Relaxed structures: P63/mmc Ho(0001) on Fdd2 Sr3As4(010)

8 cells of Ho(0001) on 2 of Sr3As4(010), with [1-100] along [001]; the film is strained by +3.4% and −3.9% in the plane and +0.3% along its normal. The learned potential PET-MAD placed the film on the substrate, for up to three pairs of terminations. DFT then relaxed up to 6 Å on each side of the interface, with the rest of the substrate held and the rest of the film rigid, and the same atoms of each slab alone.

The interface (As40Ho40Sr30), relaxed in r2SCAN+rVV10:
110
Lattice="5.9836 0 0 0 14.8715 0 0 0 48" pbc="T T F"
As 4.449 4.974 6.821
As 1.458 12.41 6.821
Sr 1.485 3.936 6.918
Sr 4.477 11.372 6.918
As 2.946 1.295 8.039
As 5.938 8.73 8.039
As 5.949 6.245 8.309
As 2.958 13.681 8.309
Sr 2.995 7.372 8.386
Sr 0.003 14.808 8.386
As 1.413 2.442 9.653
Sr 4.375 3.7 9.73
As 4.405 9.878 9.653
Sr 1.383 11.135 9.73
Sr 2.82 0.04 11.238
Sr 5.812 7.476 11.238
As 2.868 6.129 11.306
As 5.86 13.565 11.306
As 4.502 2.44 12.674
Sr 1.504 3.718 12.716
As 1.51 9.876 12.674
Sr 4.495 11.154 12.716
As 4.502 4.996 12.759
As 1.51 12.432 12.759
As 2.882 1.277 14.143
As 5.874 8.713 14.143
Sr 2.841 7.404 14.199
Sr 5.833 14.84 14.199
Sr 4.337 3.686 15.706
Sr 1.345 11.122 15.706
As 1.387 4.995 15.763
As 4.378 12.431 15.763
As 0.014 1.278 17.147
As 3.006 8.714 17.147
Sr 3 0 17.189
As 3.006 6.158 17.231
Sr 0.008 7.436 17.189
As 0.014 13.593 17.231
As 4.378 2.441 18.615
As 1.387 9.877 18.615
Sr 1.345 3.75 18.672
Sr 4.337 11.186 18.672
Sr 5.833 0.032 20.179
As 5.874 6.159 20.235
Sr 2.841 7.468 20.179
As 2.882 13.595 20.235
As 1.51 2.44 21.62
As 4.502 9.876 21.62
Sr 4.495 3.718 21.662
As 1.51 4.996 21.704
Sr 1.504 11.154 21.662
As 4.502 12.432 21.704
Sr 5.797 7.483 23.138
As 2.88 8.713 23.079
As 5.947 1.349 23.244
Sr 2.95 14.762 23.202
As 1.432 12.323 24.396
Sr 4.5 11.327 24.634
Sr 1.184 3.88 24.652
As 4.294 5.079 24.761
Sr 2.784 7.443 25.99
As 5.75 8.509 26.124
Sr 0.612 14.639 26.123
As 3.632 14.501 26.446
Sr 4.139 2.645 26.639
As 5.713 6.069 26.666
Sr 1.799 11.022 26.985
As 1.153 2.597 27.632
As 4.849 11.449 28.009
Ho 5.551 8.615 28.926
As 2.414 8.443 28.965
Ho 3.277 14.025 29.139
Ho 0.244 4.698 29.315
Ho 0.032 1.084 29.763
Ho 3.292 6.041 29.888
Ho 2.944 2.731 29.965
Ho 0.324 12.455 30.109
Ho 3.257 10.776 30.185
Ho 2.18 8.39 32.208
Ho 2.101 0.887 32.497
Ho 5.173 2.984 32.48
Ho 5.218 6.612 32.507
Ho 4.988 14.062 32.513
Ho 2.113 4.681 32.598
Ho 5.307 10.312 32.686
Ho 2.182 12.28 32.771
Ho 0.077 1.022 35.309
Ho 3.069 2.881 35.309
Ho 0.077 4.74 35.309
Ho 3.069 6.599 35.309
Ho 0.077 8.458 35.309
Ho 3.069 10.317 35.309
Ho 0.077 12.176 35.309
Ho 3.069 14.035 35.309
Ho 2.165 1.015 38.194
Ho 5.157 2.874 38.194
Ho 2.165 4.733 38.194
Ho 5.157 6.592 38.194
Ho 2.165 8.451 38.194
Ho 5.157 10.31 38.194
Ho 2.165 12.169 38.194
Ho 5.157 14.028 38.194
Ho 0.069 1.007 40.949
Ho 3.061 2.866 40.949
Ho 0.069 4.724 40.949
Ho 3.061 6.583 40.949
Ho 0.069 8.442 40.949
Ho 3.061 10.301 40.949
Ho 0.069 12.16 40.949
Ho 3.061 14.019 40.949

The strained slab of P63/mmc Ho(0001) alone (Ho40), relaxed in r2SCAN+rVV10:
40
Lattice="5.9836 0 0 0 14.8715 0 0 0 25.6" pbc="T T F"
Ho 0.065 1.029 7.283
Ho 3.056 2.888 7.286
Ho 0.065 4.746 7.281
Ho 3.056 6.605 7.285
Ho 0.065 8.464 7.283
Ho 3.056 10.323 7.285
Ho 0.065 12.182 7.282
Ho 3.056 14.041 7.285
Ho 2.182 1.031 10.007
Ho 5.173 2.89 10.005
Ho 2.181 4.748 10.006
Ho 5.174 6.608 10.005
Ho 2.182 8.467 10.006
Ho 5.173 10.326 10.005
Ho 2.181 12.184 10.006
Ho 5.174 14.043 10.005
Ho 0.109 1.033 12.81
Ho 3.101 2.892 12.81
Ho 0.109 4.751 12.81
Ho 3.101 6.61 12.81
Ho 0.109 8.468 12.81
Ho 3.101 10.327 12.81
Ho 0.109 12.186 12.81
Ho 3.101 14.045 12.81
Ho 2.197 1.026 15.695
Ho 5.189 2.885 15.695
Ho 2.197 4.744 15.695
Ho 5.189 6.603 15.695
Ho 2.197 8.462 15.695
Ho 5.189 10.321 15.695
Ho 2.197 12.18 15.695
Ho 5.189 14.039 15.695
Ho 0.102 1.017 18.45
Ho 3.094 2.876 18.45
Ho 0.102 4.735 18.45
Ho 3.094 6.594 18.45
Ho 0.102 8.453 18.45
Ho 3.094 10.312 18.45
Ho 0.102 12.171 18.45
Ho 3.094 14.03 18.45
